Relaxed structures from a DFT study of an N vacancy near the interface of Si3N4 on the polar faces of Al0.25Ga0.75N

They can include metastable forms and reference structures, such as a clean host or a free molecule. Learned potentials proposed many of the starting structures, and made any amorphous part.

A periodic cell (Al20Ga55H21N145Si50, charge -1), relaxed in r2SCAN:
291
Lattice="11.4786 0 0 -0.4415 11.4701 0 -0.3003 -0.2072 23.7841" pbc="T T T"
H 7.654 10.101 0.019
N 10.296 1.177 0.437
N 0.054 6.659 0.525
N 7.136 1.914 0.749
N 9.179 4.414 0.681
N 0.671 3.552 0.794
N 6.085 4.928 0.832
N 2.191 8.923 0.83
N 10.684 9.722 0.829
N 4.401 11.027 0.801
N 8.355 7.339 0.944
N 5.317 8.007 0.928
N 1.873 0.524 1.031
N 3.136 5.867 0.952
N 7.606 10.354 1
Ga 2.627 4.077 1.136
Ga 8.832 2.492 1.242
Al 0.516 1.704 1.318
Ga 10.189 7.892 1.33
Al 9.351 10.981 1.332
Ga 6.653 0.207 1.353
Ga 5.664 2.921 1.421
Ga 10.951 4.904 1.395
Ga 1.811 7.08 1.355
Al 0.983 10.272 1.412
Ga 3.67 1.046 1.494
Ga 7.829 5.531 1.467
Al 4.812 6.234 1.462
Ga 3.974 9.303 1.497
Ga 7.046 8.601 1.566
N 0.413 1.753 3.247
N 2.654 4.018 3.239
N 9.301 10.944 3.246
N 6.611 0.176 3.335
N 8.858 2.511 3.255
N 11.01 4.855 3.306
N 10.152 7.857 3.291
N 0.93 10.086 3.318
N 5.758 3.296 3.401
N 7.88 5.543 3.388
N 4.881 6.311 3.378
N 1.773 7.116 3.356
N 3.957 9.302 3.425
N 3.575 0.945 3.459
N 7 8.6 3.471
Al 3.082 5.794 3.831
Ga 1.759 0.46 3.884
Ga 10.169 1.25 3.939
Ga 7.068 1.983 3.925
Ga 0.891 3.523 3.888
Ga 10.62 9.657 3.923
Ga 3.971 2.765 3.962
Ga 9.255 4.28 3.951
Al 6.144 5.034 3.972
Ga 0.013 6.614 3.979
Ga 8.388 7.335 3.978
Al 5.264 8.057 4.016
Al 2.193 8.854 3.986
Ga 7.525 10.423 3.964
Ga 4.429 11.126 4.029
N 3.03 5.828 5.799
N 1.735 0.459 5.883
N 10.145 1.226 5.896
N 7.038 1.938 5.909
N 3.934 2.759 5.924
N 0.824 3.547 5.875
N 9.294 4.294 5.905
N 6.15 5.039 5.865
N 0.007 6.558 5.934
N 8.381 7.355 5.918
N 5.231 8.118 5.898
N 2.207 8.847 5.892
N 10.584 9.649 5.88
N 7.472 10.447 5.923
N 4.425 11.117 5.99
Al 6.595 0.202 6.534
Ga 3.499 0.964 6.531
Ga 0.436 1.744 6.534
Ga 8.804 2.492 6.509
Ga 5.712 3.249 6.514
Ga 2.607 4.05 6.502
Al 11.029 4.795 6.498
Ga 7.913 5.553 6.493
Ga 4.8 6.304 6.493
Al 1.763 7.085 6.465
Ga 10.157 7.873 6.526
Ga 7.017 8.636 6.498
Al 3.934 9.359 6.516
Ga 0.877 10.148 6.536
Ga 9.258 10.914 6.536
N 6.567 0.21 8.44
N 11.022 4.788 8.404
N 7.854 5.552 8.433
N 1.754 7.091 8.365
N 6.97 8.623 8.447
N 3.946 9.325 8.41
N 3.452 1 8.511
N 0.447 1.703 8.518
N 8.786 2.5 8.456
N 5.66 3.279 8.485
N 2.636 4.007 8.473
N 4.847 6.31 8.465
N 10.134 7.91 8.472
N 0.875 10.191 8.517
N 9.241 10.912 8.494
Ga 9.228 4.311 9.017
Al 6.128 5.029 9.037
Ga -0.011 6.599 9.015
Ga 8.34 7.359 9.007
Al 5.243 8.085 9.018
Ga 10.118 1.235 9.101
Ga 7.005 1.996 9.086
Al 3.923 2.756 9.086
Ga 0.868 3.517 9.121
Ga 3.043 5.812 9.081
Ga 2.176 8.853 9.1
Ga 7.455 10.404 9.081
Ga 4.333 11.133 9.053
Al 1.746 0.455 9.152
Ga 10.588 9.692 9.183
N 9.206 4.315 10.944
N 6.137 5.004 10.936
N -0.01 6.644 10.943
N 8.351 7.386 10.919
N 5.216 8.086 10.909
N 3.912 2.769 10.994
N 2.971 5.844 11.034
N 7.439 10.411 11.046
N 4.272 11.049 10.998
N 1.7 0.457 11.084
N 10.081 1.296 11.051
N 7.048 1.981 11.063
N 0.827 3.498 11.126
N 2.184 8.806 11.075
N 10.569 9.757 11.208
Ga 10.975 4.869 11.523
Ga 6.472 0.168 11.588
Al 0.365 1.708 11.645
Al 8.795 2.58 11.569
Ga 5.678 3.234 11.625
Ga 7.869 5.624 11.568
Ga 4.79 6.272 11.55
Ga 10.104 7.904 11.599
Ga 6.985 8.597 11.558
Al 3.932 9.268 11.596
Ga 3.487 0.972 11.699
Al 1.672 7.072 11.675
Ga 2.609 4.06 11.777
Ga 9.138 11.027 11.751
Ga 0.951 10.122 11.861
H 0.243 1.514 13.223
H 3.724 1.136 13.281
N 6.077 0.013 13.42
N 8.929 2.951 13.375
N 10.777 5.21 13.449
N 6.955 8.289 13.447
N 8.059 5.779 13.488
N 4.993 6.114 13.453
N 1.372 7.162 13.548
N 9.97 7.827 13.494
N 4.037 8.699 13.551
N 5.554 3.153 13.729
N 2.926 4.29 13.658
N 8.999 0.004 13.803
N 1.558 9.844 13.816
H -0.035 4.544 13.875
Si 9.129 4.573 13.923
H 4.243 9.634 13.943
H 6.523 3.405 13.955
Si 8.371 7.425 14.004
Si 5.464 7.626 14.042
Si -0.237 6.851 14.118
Si 4.529 4.666 14.216
H 0.421 2.659 14.297
Si 2.361 8.355 14.316
Si 5.579 1.35 14.442
H 9.301 10.984 14.358
Si 6.934 11.193 14.491
Si 8.814 1.73 14.557
N 0.523 3.399 15.004
N 7.236 1.397 15.142
Si 2.143 3.915 15.123
Si 0.868 10.611 15.11
N 1.498 0.813 15.382
N 10.64 10.656 15.521
N 9.166 4.323 15.591
N 3.335 2.754 15.71
N 8.424 7.869 15.712
N 4.627 0.479 15.763
N 10.07 1.845 15.755
N 5.647 7.672 15.755
N 6.557 10.195 15.801
N 4.671 4.852 15.949
N -0.425 6.8 15.869
Si 10.582 3.465 16.024
N 2.773 8.057 16.007
Si -0.132 0.815 16.131
Si 2.994 1.192 16.146
H 9 5.115 16.198
N 1.91 5.267 16.253
Si 6.994 8.6 16.303
Si 4.5 3.361 16.847
Si 9.76 7.59 16.75
Si 4.333 7.941 16.757
N 1.24 10.025 16.752
Si 5.223 10.882 16.785
H 6.38 2.072 16.957
Si 0.453 5.76 17.011
Si 3.404 5.408 17.064
Si -0.412 10.206 17.147
N 4.197 9.593 17.392
N 11.02 4.227 17.463
Si 2.465 9.173 17.461
N 5.65 2.386 17.601
H 6.747 6.061 17.699
N -0.198 0.324 17.85
N 2.587 1.362 17.798
N 10.248 8.926 17.788
N 9.335 6.445 17.943
N 4.015 6.716 17.963
N 7.013 8.773 18.016
N 6.764 0.134 18.054
N 3.453 4.017 18.058
H 2.081 0.606 18.232
N 0.543 6.759 18.445
H 8.633 2.17 18.503
Si 7.862 6.01 18.657
Si 7.293 10.368 18.738
Si 2.634 2.747 18.805
N 9.56 2.221 18.917
Si 9.983 3.902 18.893
Si 5.836 1.302 19.049
Si 10.269 0.698 19.237
N 8.278 4.445 19.207
Si 10.503 6.524 19.23
N 2.054 8.861 19.195
N 8.902 10.679 19.331
Si 10.043 9.309 19.49
Si 6.423 8.142 19.593
Si 4.213 6.287 19.701
N 1.217 3.04 19.773
Si 1.545 7.28 19.797
N 4.896 0 19.877
N 10.855 4.986 19.923
N 3.725 2.341 20.041
N 5.346 4.913 20.064
N 2.497 5.867 20.123
N 7.431 6.88 20.109
N 9.83 7.787 20.171
N 4.819 7.941 20.15
N 6.563 9.775 20.176
N 2.067 0.338 20.348
N 6.331 2.498 20.259
Si 7.032 4.07 20.319
N -0.094 9.901 20.443
Si 1.655 10.088 20.435
Si 1.051 4.654 20.453
Si 3.675 0.788 20.749
Si 4.824 3.378 20.694
Si 4.705 9.785 20.68
Si 1.011 1.602 20.846
N 10.883 0.937 20.928
H -0.458 10.728 20.934
Si 8.628 7.393 21.334
N 0.648 7.383 21.404
H 0.108 8.249 21.369
N 3.066 9.929 21.545
Si 7.171 10.13 21.781
N 8.311 0.294 22.037
N 7.289 4.337 22.054
N 0.701 4.829 22.164
N 9.495 6.048 22.221
N 8.124 8.773 22.174
N 1.469 2.26 22.34
N 10.006 3.036 22.338
N 4.456 3.635 22.349
N 5.458 10.203 22.256
Si 9.762 1.25 22.355
H 7.545 0.824 22.479
N 3.893 0.999 22.456
H 5.428 6.117 22.492
Si -0.207 6.256 22.498
Si 8.898 4.412 22.692
Si 0.241 3.347 22.861
Si 5.718 4.716 22.876
Si 3.991 10.88 22.854
Si 3.178 2.536 23.036
H 1.975 8.698 23.594
H 10.344 9.508 23.589
H 7.978 7.262 23.717
H 5.045 7.86 23.692

A periodic cell (Al20Ga55H21N145Si50, charge -1), relaxed in r2SCAN:
291
Lattice="11.4786 0 0 -0.4415 11.4701 0 -0.3003 -0.2072 23.7841" pbc="T T T"
H 7.265 10.476 0.014
N 10.141 1.238 0.476
N 0.043 6.647 0.531
N 9.188 4.436 0.692
N 4.289 11.067 0.734
N 0.812 3.531 0.842
N 6.144 5.148 0.789
N 2.098 8.938 0.845
N 10.534 9.711 0.829
N 6.826 2.124 0.881
N 3.134 5.927 0.926
N 8.317 7.441 0.925
N 5.261 8.118 0.913
N 1.545 0.425 0.966
N 7.441 10.524 1.006
Ga 3.31 0.979 1.212
Ga 8.64 2.56 1.246
Ga 10.149 7.885 1.33
Al 9.234 11.021 1.322
Ga 6.466 0.369 1.421
Al 0.374 1.735 1.354
Ga 11.008 4.867 1.389
Ga 7.87 5.637 1.446
Al 4.801 6.356 1.448
Ga 1.783 7.082 1.372
Al 0.809 10.206 1.425
Ga 5.5 3.389 1.522
Ga 2.978 4.149 1.483
Ga 6.995 8.715 1.526
Ga 3.88 9.363 1.495
N 9.226 10.98 3.24
N 3.498 1.047 3.253
N 0.347 1.81 3.272
N 8.786 2.555 3.256
N 10.969 4.887 3.306
N 10.115 7.886 3.295
N 0.86 10.115 3.332
N 6.519 0.256 3.374
N 2.589 4.13 3.437
N 7.843 5.606 3.378
N 4.839 6.391 3.385
N 1.737 7.158 3.377
N 6.956 8.669 3.443
N 3.891 9.373 3.421
N 5.701 3.393 3.491
Ga 1.704 0.508 3.842
Ga 10.098 1.289 3.936
Ga 7.003 2.059 3.938
Ga 0.824 3.573 3.937
Ga 9.207 4.329 3.942
Al 3.052 5.889 3.934
Ga 10.548 9.694 3.929
Ga 3.911 2.812 3.981
Al 6.109 5.132 4.009
Ga -0.028 6.644 3.986
Ga 8.341 7.397 3.97
Al 5.222 8.14 4.009
Al 2.136 8.899 3.994
Ga 7.447 10.487 3.963
Ga 4.318 11.22 3.986
N 1.707 0.502 5.851
N 10.101 1.264 5.894
N 6.998 1.989 5.921
N 3.896 2.784 5.936
N 0.78 3.583 5.912
N 9.258 4.336 5.902
N 6.117 5.106 5.893
N 3.007 5.893 5.863
N -0.027 6.594 5.945
N 8.343 7.405 5.914
N 5.197 8.18 5.893
N 2.165 8.89 5.899
N 10.538 9.691 5.884
N 7.422 10.495 5.921
N 4.36 11.177 5.958
Al 6.542 0.249 6.52
Ga 0.397 1.774 6.53
Ga 8.767 2.534 6.511
Ga 5.675 3.299 6.515
Ga 2.573 4.09 6.508
Al 10.989 4.833 6.514
Ga 7.889 5.601 6.501
Ga 4.778 6.372 6.525
Al 1.723 7.135 6.491
Ga 10.12 7.912 6.528
Ga 6.982 8.684 6.501
Al 3.894 9.413 6.508
Ga 0.837 10.194 6.526
Ga 9.211 10.954 6.535
Ga 3.452 1.003 6.552
N 6.533 0.237 8.431
N 10.995 4.816 8.416
N 7.835 5.582 8.439
N 1.726 7.125 8.383
N 6.947 8.651 8.449
N 3.924 9.36 8.405
N 3.422 1.027 8.522
N 0.423 1.724 8.516
N 8.762 2.527 8.457
N 5.634 3.312 8.486
N 2.614 4.035 8.479
N 4.829 6.348 8.486
N 10.11 7.938 8.475
N 0.849 10.222 8.512
N 9.213 10.939 8.492
Ga 9.204 4.335 9.025
Al 6.11 5.058 9.041
Ga -0.038 6.627 9.022
Ga 8.318 7.387 9.014
Al 5.222 8.12 9.028
Ga 10.094 1.259 9.098
Ga 6.98 2.022 9.078
Al 3.901 2.784 9.09
Ga 0.846 3.539 9.119
Ga 3.021 5.84 9.085
Ga 2.155 8.887 9.103
Ga 7.428 10.434 9.078
Ga 4.308 11.161 9.059
Al 1.72 0.479 9.16
Ga 10.564 9.719 9.181
N 6.13 5.016 10.938
N -0.019 6.654 10.947
N 8.344 7.396 10.925
N 5.209 8.105 10.917
N 10.071 1.307 11.047
N 3.903 2.78 10.994
N 9.195 4.323 10.95
N 2.962 5.856 11.036
N 7.43 10.424 11.042
N 4.261 11.064 11.002
N 1.689 0.468 11.09
N 7.038 1.991 11.056
N 0.818 3.506 11.125
N 2.179 8.82 11.076
N 10.56 9.768 11.208
Ga 10.968 4.877 11.52
Ga 4.782 6.284 11.548
Ga 6.464 0.179 11.585
Al 0.352 1.719 11.646
Al 8.785 2.586 11.568
Ga 5.671 3.242 11.621
Ga 7.862 5.631 11.575
Ga 10.099 7.914 11.602
Ga 6.982 8.609 11.563
Al 3.926 9.282 11.607
Ga 3.478 0.985 11.702
Al 1.667 7.083 11.671
Ga 9.131 11.037 11.749
Ga 2.602 4.07 11.775
Ga 0.945 10.13 11.864
H 0.229 1.509 13.222
H 3.731 1.135 13.284
N 6.086 -0.002 13.415
N 8.937 2.936 13.378
N 10.789 5.193 13.448
N 4.998 6.103 13.447
N 6.973 8.275 13.447
N 8.071 5.764 13.492
N 1.387 7.146 13.544
N 9.988 7.812 13.495
N 4.052 8.688 13.556
N 5.572 3.138 13.718
N 2.946 4.266 13.652
N 9.013 -0.012 13.796
N 1.574 9.825 13.813
H 6.544 3.386 13.939
H -0.021 4.525 13.866
Si 9.143 4.556 13.927
Si 8.39 7.407 14.002
Si 5.481 7.61 14.039
H 4.254 9.619 13.957
Si -0.22 6.83 14.115
Si 4.549 4.647 14.205
H 0.435 2.633 14.285
Si 2.378 8.332 14.315
H 9.313 10.963 14.347
Si 5.591 1.332 14.442
Si 6.947 11.172 14.481
Si 8.829 1.711 14.557
N 0.542 3.373 14.992
N 7.25 1.375 15.137
Si 2.166 3.879 15.113
Si 0.885 10.588 15.107
N 1.512 0.789 15.376
N 10.658 10.627 15.525
N 9.193 4.301 15.593
N 3.368 2.719 15.698
N 5.679 7.635 15.749
N 8.454 7.835 15.709
N 4.65 0.447 15.768
N 10.086 1.816 15.758
N 6.579 10.16 15.781
N 4.7 4.819 15.936
N -0.398 6.763 15.865
Si 10.607 3.435 16.019
N 2.797 8.015 16.003
Si -0.116 0.784 16.138
Si 3.013 1.161 16.14
H 9.033 5.088 16.208
N 1.937 5.229 16.241
Si 7.025 8.569 16.288
N 1.271 9.995 16.741
Si 4.537 3.327 16.836
Si 9.789 7.55 16.751
Si 4.363 7.898 16.75
Si 5.258 10.845 16.78
H 6.428 2.054 16.94
Si 3.431 5.371 17.047
Si 0.484 5.719 17.002
Si -0.382 10.169 17.146
Si 2.496 9.137 17.444
N 4.232 9.549 17.372
N 11.056 4.177 17.465
N 5.697 2.356 17.589
H 6.786 6.003 17.704
N 2.581 1.337 17.784
N 10.288 8.883 17.785
N -0.162 0.286 17.857
N 9.376 6.392 17.938
N 6.842 0.102 18.028
N 3.487 3.985 18.044
N 4.051 6.666 17.953
N 7.069 8.736 17.997
H 2.014 0.606 18.187
N 0.586 6.709 18.436
H 8.717 2.102 18.493
Si 7.909 5.946 18.657
Si 7.354 10.331 18.728
Si 2.677 2.714 18.794
Si 10.032 3.849 18.907
Si 5.885 1.253 19.019
N 9.618 2.169 18.959
N 8.32 4.383 19.209
Si 10.551 6.47 19.224
N 2.087 8.81 19.17
Si 10.338 0.652 19.276
N 8.962 10.635 19.343
Si 10.091 9.261 19.49
Si 6.491 8.085 19.562
Si 4.257 6.213 19.687
N 4.947 -0.134 19.756
N 1.304 2.997 19.819
Si 1.591 7.231 19.785
N 3.837 2.254 19.948
N 10.91 4.935 19.927
N 5.375 4.817 20.084
N 2.545 5.822 20.119
N 7.483 6.822 20.102
N 4.885 7.871 20.111
N 9.88 7.735 20.158
N 6.629 9.713 20.16
N 2.115 0.275 20.338
N 6.396 2.41 20.28
Si 7.073 4 20.323
N -0.049 9.852 20.445
Si 1.699 10.018 20.424
Si 1.109 4.615 20.472
Si 3.754 0.687 20.593
Si 4.759 9.675 20.633
Si 4.873 3.276 20.737
Si 1.1 1.556 20.896
N 10.957 0.908 20.981
H -0.406 10.671 20.955
Si 8.686 7.339 21.323
N 0.69 7.336 21.394
H 0.147 8.199 21.355
N 3.114 9.795 21.509
Si 7.243 10.052 21.764
N 8.344 0.253 21.994
N 7.326 4.298 22.057
N 4.103 0.848 22.238
H 7.515 0.836 22.156
N 0.768 4.801 22.178
N 9.542 6.008 22.212
N 8.204 8.719 22.166
N 5.516 10.074 22.235
Si 9.775 1.257 22.382
N 1.622 2.225 22.382
N 10.092 3.027 22.373
N 4.484 3.509 22.412
H 5.364 6.051 22.362
Si -0.163 6.218 22.502
Si 8.946 4.389 22.699
Si 4.043 10.754 22.777
Si 0.389 3.322 22.917
Si 5.73 4.706 22.85
Si 3.358 2.167 23.037
H 1.876 8.707 23.609
H 10.195 9.485 23.588
H 7.96 7.387 23.696
H 4.982 7.963 23.675

A periodic cell (Al20Ga55H21N145Si50, charge -4, net moment 1 μB), relaxed in r2SCAN:
291
Lattice="11.4786 0 0 -0.4415 11.4701 0 -0.3003 -0.2072 23.7841" pbc="T T T"
H 7.377 10.365 0.033
N 10.247 1.187 0.429
N 0.054 6.663 0.535
N 9.194 4.451 0.691
N 7.161 1.973 0.837
N 0.66 3.586 0.82
N 6.196 5.139 0.775
N 10.595 9.689 0.837
N 4.386 10.989 0.812
N 8.36 7.42 0.938
N 5.307 8.05 0.934
N 2.147 8.919 0.857
Ga 2.706 4.105 1.044
N 3.139 5.937 0.963
N 7.531 10.442 1.027
N 1.658 0.361 1.139
Al 0.49 1.71 1.214
Ga 8.871 2.509 1.238
Ga 3.42 0.967 1.33
Ga 10.174 7.883 1.336
Al 9.307 11.007 1.314
Ga 6.568 0.302 1.413
Ga 5.777 3.194 1.357
Ga 10.967 4.917 1.408
Al 4.824 6.283 1.444
Ga 1.797 7.087 1.371
Ga 7.887 5.623 1.456
Ga 7.028 8.666 1.543
Ga 3.935 9.303 1.508
Al 0.864 10.155 1.466
N 0.381 1.79 3.22
N 9.271 10.961 3.243
N 8.853 2.544 3.275
N 2.639 4.057 3.257
N 10.995 4.884 3.324
N 10.131 7.863 3.304
N 6.569 0.218 3.378
N 3.542 0.964 3.375
N 5.744 3.342 3.364
N 7.875 5.577 3.388
N 4.876 6.344 3.375
N 1.755 7.125 3.377
N 3.926 9.317 3.441
N 0.882 10.041 3.37
N 6.985 8.637 3.462
Ga 1.721 0.469 3.771
Al 3.074 5.808 3.813
Ga 10.161 1.276 3.924
Ga 7.051 2.032 3.897
Ga 3.944 2.779 3.886
Ga 0.886 3.541 3.856
Ga 10.571 9.665 3.94
Ga 9.248 4.308 3.952
Al 6.134 5.068 3.958
Ga -0.002 6.63 3.992
Ga 8.365 7.366 3.975
Al 5.25 8.089 4.007
Al 2.174 8.853 4.007
Ga 7.494 10.461 3.958
Ga 4.371 11.164 4.002
N 1.715 0.475 5.84
N 3.021 5.855 5.799
N 10.125 1.245 5.893
N 7.021 1.971 5.896
N 3.926 2.774 5.882
N 0.809 3.567 5.869
N 9.281 4.32 5.912
N 6.138 5.066 5.856
N 8.364 7.383 5.92
N 5.222 8.148 5.892
N 2.194 8.861 5.909
N 10.554 9.667 5.895
N 7.451 10.474 5.923
N -0.008 6.579 5.951
N 4.4 11.142 5.977
Al 6.57 0.234 6.511
Ga 3.471 0.988 6.495
Ga 0.425 1.76 6.503
Ga 8.786 2.514 6.498
Ga 5.691 3.271 6.493
Ga 2.6 4.064 6.465
Al 11.019 4.81 6.497
Ga 7.902 5.577 6.484
Ga 4.786 6.333 6.478
Al 1.752 7.101 6.469
Ga 10.139 7.891 6.533
Ga 7.002 8.665 6.495
Al 3.921 9.387 6.507
Ga 0.861 10.175 6.511
Ga 9.236 10.94 6.535
N 6.552 0.238 8.421
N 2.627 4.025 8.449
N 11.01 4.804 8.405
N 7.848 5.579 8.422
N 4.833 6.346 8.448
N 1.742 7.11 8.368
N 6.959 8.648 8.446
N 3.936 9.354 8.402
N 3.434 1.025 8.485
N 0.43 1.721 8.497
N 8.767 2.52 8.451
N 5.648 3.309 8.467
N 10.121 7.927 8.479
N 0.86 10.205 8.5
N 9.226 10.932 8.493
Ga 9.213 4.328 9.013
Al 6.115 5.066 9.014
Ga -0.022 6.615 9.014
Ga 8.326 7.382 9.012
Al 5.231 8.117 9.015
Ga 4.32 11.166 9.042
Al 1.731 0.472 9.124
Ga 10.104 1.257 9.091
Ga 6.983 2.019 9.091
Al 3.914 2.777 9.074
Ga 0.865 3.53 9.105
Ga 3.036 5.825 9.069
Ga 2.168 8.877 9.093
Ga 7.435 10.435 9.08
Ga 10.577 9.713 9.18
N 9.192 4.328 10.942
N 6.128 5.075 10.887
N -0.015 6.654 10.943
N 8.346 7.409 10.924
N 5.209 8.134 10.904
N 1.671 0.461 11.038
N 10.066 1.311 11.04
N 3.908 2.79 10.969
N 2.964 5.857 11.015
N 7.427 10.438 11.037
N 4.262 11.085 10.98
N 7.025 2.002 11.065
N 0.822 3.506 11.111
N 2.184 8.824 11.07
N 10.56 9.766 11.205
Ga 10.971 4.873 11.513
Ga 4.781 6.318 11.542
Ga 6.45 0.188 11.628
Al 0.356 1.712 11.622
Al 8.773 2.589 11.566
Ga 5.67 3.307 11.64
Ga 7.85 5.641 11.563
Ga 10.1 7.915 11.605
Ga 6.981 8.627 11.565
Al 3.93 9.315 11.604
Ga 3.456 0.998 11.686
Al 1.675 7.083 11.667
Ga 2.616 4.065 11.776
Ga 9.125 11.039 11.755
Ga 0.946 10.139 11.854
H 0.255 1.487 13.197
H 3.599 1.067 13.256
N 8.934 2.932 13.373
N 10.785 5.196 13.44
N 4.891 6.253 13.441
N 5.635 11.291 13.443
N 5.635 3.517 13.544
N 8.066 5.772 13.483
N 1.381 7.159 13.537
N 9.979 7.814 13.5
N 6.975 8.306 13.455
N 2.938 4.297 13.648
N 4.031 8.778 13.56
N 9.013 -0.038 13.781
H 6.59 3.699 13.843
N 1.542 9.827 13.811
H -0.028 4.525 13.865
Si 9.134 4.555 13.917
H 4.21 9.727 13.932
Si 8.375 7.413 14.009
Si 5.448 7.707 14.043
Si -0.223 6.833 14.113
Si 4.558 4.741 14.159
H 0.437 2.624 14.273
Si 2.374 8.351 14.314
H 9.326 10.956 14.329
Si 5.49 1.164 14.493
Si 8.787 1.691 14.543
Si 6.95 11.111 14.504
N 0.54 3.37 14.973
N 7.228 1.31 15.115
Si 2.176 3.864 15.103
Si 0.874 10.579 15.119
N 1.489 0.775 15.404
N 10.645 10.603 15.517
N 9.193 4.304 15.582
N 10.075 1.809 15.717
N 3.328 2.676 15.705
N 8.434 7.822 15.722
N 5.65 7.646 15.753
N 4.572 0.294 15.861
N 4.658 4.816 15.92
N -0.403 6.761 15.862
N 6.58 10.147 15.85
Si 10.602 3.422 15.998
N 2.783 8.03 16.001
Si -0.145 0.769 16.121
Si 2.99 1.123 16.193
H 9.041 5.089 16.201
N 1.927 5.219 16.239
Si 7.002 8.55 16.325
Si 9.783 7.546 16.749
Si 4.516 3.304 16.796
Si 4.334 7.874 16.77
N 1.257 9.986 16.763
Si 5.212 10.79 16.856
H 6.385 1.993 16.963
Si 0.482 5.711 17.002
Si 3.414 5.339 17.062
Si -0.4 10.166 17.146
N 11.051 4.169 17.447
Si 2.478 9.123 17.484
N 4.217 9.482 17.467
N 5.649 2.333 17.584
H 6.786 6.021 17.691
N -0.207 0.284 17.831
N 2.555 1.316 17.835
N 10.273 8.877 17.779
N 9.375 6.391 17.935
N 3.47 3.946 18.04
N 4.016 6.646 17.964
N 7.018 8.708 18.03
N 6.728 0.082 18.092
H 2.044 0.569 18.279
N 0.582 6.709 18.435
H 8.553 2.169 18.628
Si 7.897 5.972 18.654
Si 7.276 10.318 18.743
N 9.547 2.181 18.829
Si 2.696 2.683 18.85
Si 10.001 3.851 18.87
Si 5.757 1.283 19.087
Si 10.232 0.65 19.192
N 8.312 4.411 19.198
Si 10.549 6.457 19.226
N 2.064 8.815 19.219
N 8.896 10.613 19.286
Si 10.062 9.261 19.481
Si 6.438 8.081 19.604
Si 4.237 6.215 19.705
Si 1.575 7.227 19.807
N 4.884 -0.101 19.903
N 1.358 2.972 19.922
N 10.908 4.91 19.905
N 3.915 2.23 19.955
N 5.373 4.854 20.048
N 2.522 5.812 20.14
N 7.471 6.836 20.104
N 9.875 7.729 20.151
N 4.838 7.866 20.157
N 6.579 9.707 20.188
N 6.415 2.451 20.275
Si 7.065 4.036 20.313
N 2.094 0.306 20.446
N -0.077 9.867 20.43
Si 1.1 4.587 20.505
Si 1.685 10.053 20.477
Si 4.721 9.716 20.703
Si 3.719 0.753 20.819
N 10.814 0.874 20.836
Si 4.89 3.32 20.76
H -0.461 10.7 20.899
Si 0.956 1.514 20.956
Si 8.68 7.343 21.324
N 0.677 7.326 21.407
H 0.128 8.185 21.369
N 3.09 9.851 21.594
Si 7.218 10.06 21.78
N 8.328 0.233 22.028
N 7.32 4.398 22.024
N 0.712 4.756 22.192
N 9.54 6.023 22.217
N 8.193 8.722 22.157
Si 9.78 1.24 22.324
N 9.916 3.031 22.327
N 5.508 10.089 22.284
H 7.545 0.771 22.42
N 4.587 3.637 22.384
H 5.429 6.192 22.389
N 4.115 0.977 22.457
N 1.045 1.937 22.533
Si -0.173 6.203 22.515
Si 8.898 4.408 22.694
Si 5.775 4.817 22.823
Si 0.173 3.274 22.887
Si 4.062 10.827 22.871
Si 3.829 2.423 23.638
H 1.929 8.713 23.621
H 10.277 9.471 23.597
H 7.992 7.36 23.709
H 5.024 7.916 23.698
